Relaxed structures from a DFT study of CHCOH adsorbed on Rh(211)

They can include metastable forms and reference structures, such as a clean host or a free molecule. Learned potentials proposed many of the starting structures, and made any amorphous part.

A slab (C2H2ORh72), relaxed in rev-vdW-DF2 with the first 36 atoms held:
77
Lattice="10.4379 0 0 -2.0876 10.227 0 0 0 25" pbc="T T F"
Rh 9.394 0.852 6
Rh 7.307 2.557 6
Rh 5.219 4.261 6
Rh 3.131 5.966 6
Rh 1.044 7.67 6
Rh -1.044 9.375 6
Rh 3.479 0 6.778
Rh 1.392 1.704 6.778
Rh -0.696 3.409 6.778
Rh 7.654 5.114 6.778
Rh 5.567 6.818 6.778
Rh 3.479 8.523 6.778
Rh 5.915 0.852 7.556
Rh 3.827 2.557 7.556
Rh 1.74 4.261 7.556
Rh -0.348 5.966 7.556
Rh 8.002 7.67 7.556
Rh 5.915 9.375 7.556
Rh 0 0 8.334
Rh 8.35 1.704 8.334
Rh 6.263 3.409 8.334
Rh 4.175 5.114 8.334
Rh 2.088 6.818 8.334
Rh 0 8.523 8.334
Rh 2.436 0.852 9.112
Rh 0.348 2.557 9.112
Rh 8.698 4.261 9.112
Rh 6.611 5.966 9.112
Rh 4.523 7.67 9.112
Rh 2.436 9.375 9.112
Rh 6.959 0 9.89
Rh 4.871 1.704 9.89
Rh 2.783 3.409 9.89
Rh 0.696 5.114 9.89
Rh -1.392 6.818 9.89
Rh 6.959 8.523 9.89
Rh 9.379 0.835 10.656
Rh 7.295 2.542 10.654
Rh 5.209 4.248 10.651
Rh 3.118 5.948 10.654
Rh 1.033 7.655 10.653
Rh -1.055 9.362 10.652
Rh 1.372 1.68 11.403
Rh 9.722 3.385 11.403
Rh 7.638 5.089 11.396
Rh 5.538 6.784 11.404
Rh 3.449 8.483 11.407
Rh 1.372 10.205 11.395
Rh 5.912 0.848 12.173
Rh 3.828 2.555 12.177
Rh 1.736 4.259 12.165
Rh -0.347 5.965 12.179
Rh 8.003 7.67 12.173
Rh 5.912 9.371 12.177
Rh 8.346 1.711 13.032
Rh 6.247 3.409 13.03
Rh 0.002 8.51 13.024
Rh -2.083 10.226 13.031
Rh 4.194 5.131 13.129
Rh 2.101 6.843 13.147
Rh 2.421 0.815 13.699
Rh 0.329 2.538 13.706
Rh 8.667 4.243 13.701
Rh 6.635 5.965 13.698
Rh 4.556 7.718 13.711
Rh 2.427 9.398 13.704
Rh 4.835 1.661 14.414
Rh 2.745 3.356 14.408
Rh 0.66 5.07 14.415
Rh 9.008 6.777 14.416
Rh 6.951 8.496 14.416
Rh 4.847 10.22 14.418
C 3.449 5.195 15.069
C 2.327 6.097 15.065
H 2.181 6.762 15.932
H 5.006 4.587 15.992
O 4.264 5.207 16.162

A slab (C2H2ORh72), relaxed in rev-vdW-DF2 with the first 36 atoms held:
77
Lattice="10.4379 0 0 -2.0876 10.227 0 0 0 25" pbc="T T F"
Rh 9.394 0.852 6
Rh 7.307 2.557 6
Rh 5.219 4.261 6
Rh 3.131 5.966 6
Rh 1.044 7.67 6
Rh -1.044 9.375 6
Rh 3.479 0 6.778
Rh 1.392 1.704 6.778
Rh -0.696 3.409 6.778
Rh 7.654 5.114 6.778
Rh 5.567 6.818 6.778
Rh 3.479 8.523 6.778
Rh 5.915 0.852 7.556
Rh 3.827 2.557 7.556
Rh 1.74 4.261 7.556
Rh -0.348 5.966 7.556
Rh 8.002 7.67 7.556
Rh 5.915 9.375 7.556
Rh 0 0 8.334
Rh 8.35 1.704 8.334
Rh 6.263 3.409 8.334
Rh 4.175 5.114 8.334
Rh 2.088 6.818 8.334
Rh 0 8.523 8.334
Rh 2.436 0.852 9.112
Rh 0.348 2.557 9.112
Rh 8.698 4.261 9.112
Rh 6.611 5.966 9.112
Rh 4.523 7.67 9.112
Rh 2.436 9.375 9.112
Rh 6.959 0 9.89
Rh 4.871 1.704 9.89
Rh 2.783 3.409 9.89
Rh 0.696 5.114 9.89
Rh -1.392 6.818 9.89
Rh 6.959 8.523 9.89
Rh 7.297 2.541 10.649
Rh 3.118 5.953 10.649
Rh 9.382 0.837 10.653
Rh 5.209 4.249 10.656
Rh 1.031 7.656 10.653
Rh -1.055 9.361 10.652
Rh 1.371 1.679 11.399
Rh 9.726 3.381 11.393
Rh 7.636 5.086 11.396
Rh 5.544 6.794 11.396
Rh 3.455 8.501 11.393
Rh 1.371 10.201 11.399
Rh 5.91 0.859 12.181
Rh 3.819 2.547 12.17
Rh 1.748 4.258 12.181
Rh -0.344 5.958 12.177
Rh 7.986 7.651 12.189
Rh 5.907 9.377 12.177
Rh 10.434 -0.001 13.032
Rh 8.329 1.708 13.027
Rh 2.095 6.798 13.027
Rh 0 8.518 13.032
Rh 6.276 3.418 13.098
Rh 4.181 5.128 13.098
Rh 2.405 0.815 13.69
Rh 0.309 2.531 13.694
Rh 8.738 4.249 13.701
Rh 4.503 7.707 13.701
Rh 2.418 9.331 13.694
Rh 6.653 6.018 13.758
Rh 0.678 5.059 14.418
Rh -1.379 6.794 14.417
Rh 6.933 8.53 14.417
Rh 4.821 10.199 14.418
Rh 4.808 1.645 14.452
Rh 2.738 3.336 14.452
C 5.332 4.399 14.657
C 4.554 3.446 15.421
H 5.908 5.104 15.363
O 4.635 3.545 16.782
H 4.072 2.854 17.179

A slab (C2H2ORh72), relaxed in rev-vdW-DF2 with the first 36 atoms held:
77
Lattice="10.4379 0 0 -2.0876 10.227 0 0 0 25" pbc="T T F"
Rh 9.394 0.852 6
Rh 7.307 2.557 6
Rh 5.219 4.261 6
Rh 3.131 5.966 6
Rh 1.044 7.67 6
Rh -1.044 9.375 6
Rh 3.479 0 6.778
Rh 1.392 1.704 6.778
Rh -0.696 3.409 6.778
Rh 7.654 5.114 6.778
Rh 5.567 6.818 6.778
Rh 3.479 8.523 6.778
Rh 5.915 0.852 7.556
Rh 3.827 2.557 7.556
Rh 1.74 4.261 7.556
Rh -0.348 5.966 7.556
Rh 8.002 7.67 7.556
Rh 5.915 9.375 7.556
Rh 0 0 8.334
Rh 8.35 1.704 8.334
Rh 6.263 3.409 8.334
Rh 4.175 5.114 8.334
Rh 2.088 6.818 8.334
Rh 0 8.523 8.334
Rh 2.436 0.852 9.112
Rh 0.348 2.557 9.112
Rh 8.698 4.261 9.112
Rh 6.611 5.966 9.112
Rh 4.523 7.67 9.112
Rh 2.436 9.375 9.112
Rh 6.959 0 9.89
Rh 4.871 1.704 9.89
Rh 2.783 3.409 9.89
Rh 0.696 5.114 9.89
Rh -1.392 6.818 9.89
Rh 6.959 8.523 9.89
Rh 3.118 5.955 10.649
Rh 9.385 0.837 10.652
Rh 7.294 2.538 10.655
Rh 5.21 4.245 10.655
Rh 1.027 7.659 10.657
Rh -1.051 9.353 10.665
Rh 1.369 1.68 11.389
Rh 9.725 3.386 11.399
Rh 7.636 5.089 11.399
Rh 5.551 6.792 11.393
Rh 3.459 8.502 11.392
Rh 1.358 10.188 11.414
Rh 5.909 0.85 12.175
Rh 3.826 2.557 12.173
Rh 1.737 4.268 12.177
Rh -0.347 5.967 12.176
Rh 8.005 7.665 12.184
Rh 5.916 9.37 12.173
Rh 8.361 1.695 13.043
Rh 6.265 3.405 13.037
Rh 4.161 5.104 13.026
Rh 2.108 6.821 13.007
Rh -2.082 10.211 13.028
Rh 0.016 8.521 13.231
Rh 2.423 0.893 13.691
Rh 0.34 2.537 13.693
Rh 8.677 4.218 13.681
Rh 6.574 5.941 13.696
Rh 4.525 7.655 13.689
Rh 2.476 9.382 13.701
Rh 4.843 1.679 14.414
Rh 2.74 3.385 14.418
Rh 6.909 8.473 14.412
Rh 4.854 10.191 14.412
Rh 0.679 5.115 14.455
Rh 8.935 6.736 14.485
C 0.161 8.047 15.18
C 0.324 6.702 15.591
H -0.123 9.851 15.744
O 0.121 8.983 16.153
H 0.384 6.498 16.675

A slab (C2H2ORh72), relaxed in rev-vdW-DF2 with the first 36 atoms held:
77
Lattice="10.4379 0 0 -2.0876 10.227 0 0 0 25" pbc="T T F"
Rh 9.394 0.852 6
Rh 7.307 2.557 6
Rh 5.219 4.261 6
Rh 3.131 5.966 6
Rh 1.044 7.67 6
Rh -1.044 9.375 6
Rh 3.479 0 6.778
Rh 1.392 1.704 6.778
Rh -0.696 3.409 6.778
Rh 7.654 5.114 6.778
Rh 5.567 6.818 6.778
Rh 3.479 8.523 6.778
Rh 5.915 0.852 7.556
Rh 3.827 2.557 7.556
Rh 1.74 4.261 7.556
Rh -0.348 5.966 7.556
Rh 8.002 7.67 7.556
Rh 5.915 9.375 7.556
Rh 0 0 8.334
Rh 8.35 1.704 8.334
Rh 6.263 3.409 8.334
Rh 4.175 5.114 8.334
Rh 2.088 6.818 8.334
Rh 0 8.523 8.334
Rh 2.436 0.852 9.112
Rh 0.348 2.557 9.112
Rh 8.698 4.261 9.112
Rh 6.611 5.966 9.112
Rh 4.523 7.67 9.112
Rh 2.436 9.375 9.112
Rh 6.959 0 9.89
Rh 4.871 1.704 9.89
Rh 2.783 3.409 9.89
Rh 0.696 5.114 9.89
Rh -1.392 6.818 9.89
Rh 6.959 8.523 9.89
Rh 7.297 2.546 10.646
Rh 9.385 0.836 10.652
Rh 5.204 4.248 10.652
Rh 3.118 5.954 10.658
Rh 1.033 7.657 10.672
Rh -1.052 9.357 10.661
Rh 1.37 1.68 11.389
Rh 9.723 3.382 11.396
Rh 7.631 5.089 11.396
Rh 5.548 6.79 11.388
Rh 3.456 8.494 11.402
Rh 1.369 10.198 11.401
Rh 5.909 0.846 12.174
Rh 3.816 2.557 12.17
Rh 1.732 4.271 12.177
Rh -0.358 5.954 12.172
Rh 8.012 7.664 12.178
Rh 5.917 9.364 12.17
Rh 8.352 1.699 13.025
Rh 6.256 3.41 13.026
Rh 4.146 5.12 13.029
Rh -2.078 10.2 13.027
Rh 2.075 6.837 13.173
Rh 0.019 8.52 13.179
Rh 2.414 0.885 13.696
Rh 0.326 2.502 13.692
Rh 8.654 4.207 13.674
Rh 6.562 5.935 13.693
Rh 4.558 7.656 13.696
Rh 2.503 9.453 13.724
Rh 4.854 1.728 14.409
Rh 2.731 3.376 14.411
Rh 6.935 8.464 14.412
Rh 4.896 10.213 14.408
Rh 0.622 5.001 14.461
Rh 8.952 6.722 14.464
C 1.024 7.677 14.792
C 0.262 6.701 15.499
O 1.76 8.614 15.614
H 2.487 8.12 16.055
H 0.255 6.704 16.602
